Relaxed crystal structures

RuInAs2 (P-3m1), relaxed in r2SCAN+rVV10:
{"group": "P-3m1", "cell": {"a": 4.09, "c": 5.375}, "sites": [["Ru", "1a", 0, 0, 0], ["In", "1b", 0, 0, 0.5], ["As", "2d", "1/3", "2/3", 0.1766]]}

RuInAs2 (Cmmm), relaxed in r2SCAN+rVV10:
{"group": "Cmmm", "cell": {"a": 5.215, "b": 9.858, "c": 3.032}, "sites": [["Ru", "2a", 0, 0, 0], ["In", "2b", 0.5, 0, 0], ["As", "4j", 0, 0.1978, 0.5]]}

RuInAs2 (Pmn21), relaxed in r2SCAN+rVV10:
{"group": "Pmn2_1", "cell": {"a": 3.037, "b": 9.186, "c": 5.532}, "sites": [["Ru", "2a", 0, 0.8406, 0], ["As", "2a", 0, 0.0813, 0.1723], ["As", "2a", 0, 0.2518, 0.8136], ["In", "2a", 0, 0.5498, 0.8591]]}

RuInAs2 (Pmn21), relaxed in r2SCAN+rVV10:
{"group": "Pmn2_1", "cell": {"a": 3.012, "b": 93.042, "c": 5.419}, "sites": [["Ru", "2a", 0, 0.7176, 0], ["Ru", "2a", 0, 0.7841, -0.0006], ["Ru", "2a", 0, 0.8505, -0.0006], ["Ru", "2a", 0, 0.9169, -0.0006], ["Ru", "2a", 0, 0.9834, -0.0007], ["Ru", "2a", 0, 0.0498, -0.0007], ["Ru", "2a", 0, 0.1163, -0.0007], ["Ru", "2a", 0, 0.1827, -0.0007], ["Ru", "2a", 0, 0.2492, -0.0007], ["Ru", "2a", 0, 0.3152, -0.004], ["As", "2a", 0, 0.676, 0.172], ["As", "2a", 0, 0.742, 0.1699], ["As", "2a", 0, 0.8084, 0.1703], ["As", "2a", 0, 0.8749, 0.1703], ["As", "2a", 0, 0.9413, 0.1703], ["As", "2a", 0, 0.0078, 0.1704], ["As", "2a", 0, 0.0742, 0.1704], ["As", "2a", 0, 0.1406, 0.1705], ["As", "2a", 0, 0.2071, 0.1707], ["As", "2a", 0, 0.2735, 0.1729], ["As", "2a", 0, 0.6933, 0.8243], ["As", "2a", 0, 0.7597, 0.8279], ["As", "2a", 0, 0.8261, 0.8282], ["As", "2a", 0, 0.8926, 0.8283], ["As", "2a", 0, 0.959, 0.8283], ["As", "2a", 0, 0.0255, 0.8283], ["As", "2a", 0, 0.0919, 0.8284], ["As", "2a", 0, 0.1583, 0.8284], ["As", "2a", 0, 0.2248, 0.8286], ["As", "2a", 0, 0.2911, 0.8291], ["In", "2a", 0, 0.3434, 0.15], ["In", "2a", 0, 0.3764, 0.2227], ["In", "2a", 0, 0.41, 0.3134], ["In", "2a", 0, 0.4432, 0.3837], ["In", "2a", 0, 0.4766, 0.4388], ["In", "2a", 0, 0.5101, 0.4446], ["In", "2a", 0, 0.5439, 0.3938], ["In", "2a", 0, 0.5777, 0.3259], ["In", "2a", 0, 0.6111, 0.232], ["In", "2a", 0, 0.6451, 0.1516]]}

RuInAs2 (P4/mbm), relaxed in r2SCAN+rVV10:
{"group": "P4/mbm", "cell": {"a": 6.041, "c": 7.964}, "sites": [["Ru", "4e", 0, 0, 0.2237], ["In", "4g", 0.1896, 0.6896, 0], ["As", "8k", 0.3511, 0.8511, 0.3408]]}

RuInAs2 (P3m1), relaxed in r2SCAN+rVV10:
{"group": "P3m1", "cell": {"a": 3.123, "c": 9.201}, "sites": [["Ru", "1a", 0, 0, 0], ["As", "1b", "1/3", "2/3", 0.192], ["In", "1c", "2/3", "1/3", 0.4984], ["As", "1c", "2/3", "1/3", 0.8133]]}

NeRuAs2 (P-3m1), no spin, relaxed in r2SCAN+rVV10:
{"group": "P-3m1", "cell": {"a": 2.967, "c": 9.979}, "sites": [["Ru", "1a", 0, 0, 0], ["As", "2d", "1/3", "2/3", 0.187], ["Ne", "1b", 0, 0, 0.5]]}

RuInAs2 (Pm), relaxed in r2SCAN+rVV10:
{"group": "Pm", "cell": {"a": 5.464, "b": 3.032, "c": 27.666, "beta": 94.21}, "sites": [["Ru", "1a", 0, 0, 0], ["Ru", "1b", 0.554, 0.5, 0.1097], ["Ru", "1a", 0.0958, 0, 0.2214], ["Ru", "1b", 0.6375, 0.5, 0.3331], ["Ru", "1a", 0.1776, 0, 0.4448], ["Ru", "1b", 0.7237, 0.5, 0.5557], ["As", "1b", 0.7194, 0.5, 0.0306], ["As", "1a", 0.2166, 0, 0.0785], ["As", "1a", 0.8928, 0, 0.1392], ["As", "1b", 0.4121, 0.5, 0.1916], ["As", "1b", 0.7787, 0.5, 0.2508], ["As", "1a", 0.2988, 0, 0.3031], ["As", "1a", 0.9767, 0, 0.3624], ["As", "1b", 0.4935, 0.5, 0.4148], ["As", "1b", 0.8603, 0.5, 0.4739], ["As", "1a", 0.385, 0, 0.5265], ["As", "1a", 1.06, 0, 0.5843], ["As", "1b", 0.6016, 0.5, 0.6423], ["In", "1a", 1.0074, 0, 0.6835], ["In", "1b", 0.4429, 0.5, 0.7384], ["In", "1a", 0.9025, 0, 0.7952], ["In", "1b", 0.3782, 0.5, 0.8486], ["In", "1a", 0.8455, 0, 0.9038], ["In", "1b", 0.349, 0.5, 0.9598]]}

RuInAs2 (P21/c), relaxed in r2SCAN+rVV10:
{"group": "P2_1/c", "cell": {"a": 31.723, "b": 6.216, "c": 6.197, "beta": 93.27}, "sites": [["Ru", "4e", 0.0413, 0, 0.3955], ["Ru", "4e", 0.1238, 0.0002, 0.1863], ["Ru", "4e", 0.2062, 0.5014, 0.4776], ["Ru", "4e", 0.2883, 0.0045, 0.764], ["In", "4e", 0.3638, 0.0138, 0.0773], ["In", "4e", 0.3726, 0.5411, 0.098], ["In", "4e", 0.4487, 0.2446, 0.1213], ["In", "4e", 0.4631, 0.7461, 0.5989], ["As", "4e", 0.0272, 0.6336, 0.2607], ["As", "4e", 0.0553, 0.1337, 0.0303], ["As", "4e", 0.1098, 0.6339, 0.0513], ["As", "4e", 0.138, 0.133, 0.821], ["As", "4e", 0.1923, 0.6335, 0.8419], ["As", "4e", 0.2206, 0.1336, 0.613], ["As", "4e", 0.2752, 0.6445, 0.6202], ["As", "4e", 0.3014, 0.1272, 0.3894]]}

RuInAs2 (P21/c), no spin, relaxed in r2SCAN+rVV10:
{"group": "P2_1/c", "cell": {"a": 39.489, "b": 6.21, "c": 6.207, "beta": 89.62}, "sites": [["Ru", "4e", 0.0331, 0, 0.3821], ["Ru", "4e", 0.0993, 0, 0.1464], ["Ru", "4e", 0.1655, 0.0002, 0.9105], ["Ru", "4e", 0.2315, 0.5014, 0.1751], ["Ru", "4e", 0.2975, 0.004, 0.4357], ["As", "4e", 0.0219, 0.6335, 0.2517], ["As", "4e", 0.0443, 0.1335, 0.0125], ["As", "4e", 0.0881, 0.6335, 0.0159], ["As", "4e", 0.1105, 0.1336, 0.7768], ["As", "4e", 0.1542, 0.6338, 0.7799], ["As", "4e", 0.1768, 0.1331, 0.5407], ["As", "4e", 0.2204, 0.6333, 0.5438], ["As", "4e", 0.2431, 0.1334, 0.306], ["As", "4e", 0.2868, 0.6448, 0.2954], ["As", "4e", 0.308, 0.127, 0.0549], ["In", "4e", 0.358, 0.0122, 0.7248], ["In", "4e", 0.3641, 0.5386, 0.744], ["In", "4e", 0.4255, 0.2471, 0.7448], ["In", "4e", 0.4334, 0.744, 0.2338], ["In", "4e", 0.4952, 0.2492, 0.5044]]}
